Relaxed crystal structures

Li2GaAlSi2 (P-4m2), relaxed in r2SCAN:
{"group": "P-4m2", "cell": {"a": 4.169, "c": 5.88}, "sites": [["Ga", "1a", 0, 0, 0], ["Al", "1c", 0.5, 0.5, 0.5], ["Li", "1b", 0.5, 0.5, 0], ["Li", "1d", 0, 0, 0.5], ["Si", "2g", 0, 0.5, 0.2497]]}

LiGaAlSiSb (R3m), relaxed in r2SCAN:
{"group": "R3m", "cell": {"a": 4.234, "c": 21.03}, "sites": [["Al", "3a", 0, 0, 0], ["Sb", "3a", 0, 0, 0.1278], ["Li", "3a", 0, 0, 0.2578], ["Ga", "3a", 0, 0, 0.5125], ["Si", "3a", 0, 0, 0.6323]]}

GaAlBi2 (P-4m2), relaxed in r2SCAN:
{"group": "P-4m2", "cell": {"a": 4.498, "c": 6.357}, "sites": [["Ga", "1a", 0, 0, 0], ["Al", "1c", 0.5, 0.5, 0.5], ["Bi", "2g", 0, 0.5, 0.2497]]}

InGaAlBiSb2 (P3m1), relaxed in r2SCAN:
{"group": "P3m1", "cell": {"a": 4.493, "c": 11.035}, "sites": [["In", "1a", 0, 0, 0], ["Bi", "1a", 0, 0, 0.2635], ["Ga", "1b", "1/3", "2/3", 0.3466], ["Sb", "1b", "1/3", "2/3", 0.5885], ["Al", "1c", "2/3", "1/3", 0.6637], ["Sb", "1c", "2/3", "1/3", 0.9056]]}

InGa2AlBi2Sb2 (R3m), relaxed in r2SCAN:
{"group": "R3m", "cell": {"a": 4.493, "c": 44.116}, "sites": [["In", "3a", 0, 0, 0], ["Bi", "3a", 0, 0, 0.066], ["Ga", "3a", 0, 0, 0.7534], ["Bi", "3a", 0, 0, 0.8156], ["Ga", "3a", 0, 0, 0.5032], ["Sb", "3a", 0, 0, 0.5637], ["Al", "3a", 0, 0, 0.2492], ["Sb", "3a", 0, 0, 0.3097]]}

InGa2AlBi2Sb2 (Pmm2), relaxed in r2SCAN:
{"group": "Pmm2", "cell": {"a": 4.49, "b": 4.478, "c": 12.749}, "sites": [["Al", "1a", 0, 0, 0], ["Sb", "1b", 0, 0.5, 0.1169], ["In", "1d", 0.5, 0.5, 0.2508], ["Bi", "1c", 0.5, 0, 0.3926], ["Ga", "1a", 0, 0, 0.516], ["Bi", "1b", 0, 0.5, 0.6404], ["Ga", "1d", 0.5, 0.5, 0.7646], ["Sb", "1c", 0.5, 0, 0.8823]]}

InGa2AlBi2Sb2 (Fmm2), relaxed in r2SCAN:
{"group": "Fmm2", "cell": {"a": 8.99, "b": 8.956, "c": 12.74}, "sites": [["Al", "4a", 0, 0, 0], ["In", "4a", 0, 0, 0.4975], ["Ga", "8b", 0.25, 0.25, 0.2418], ["Sb", "8d", 0.2406, 0, 0.1242], ["Bi", "8c", 0, 0.2388, 0.8656]]}
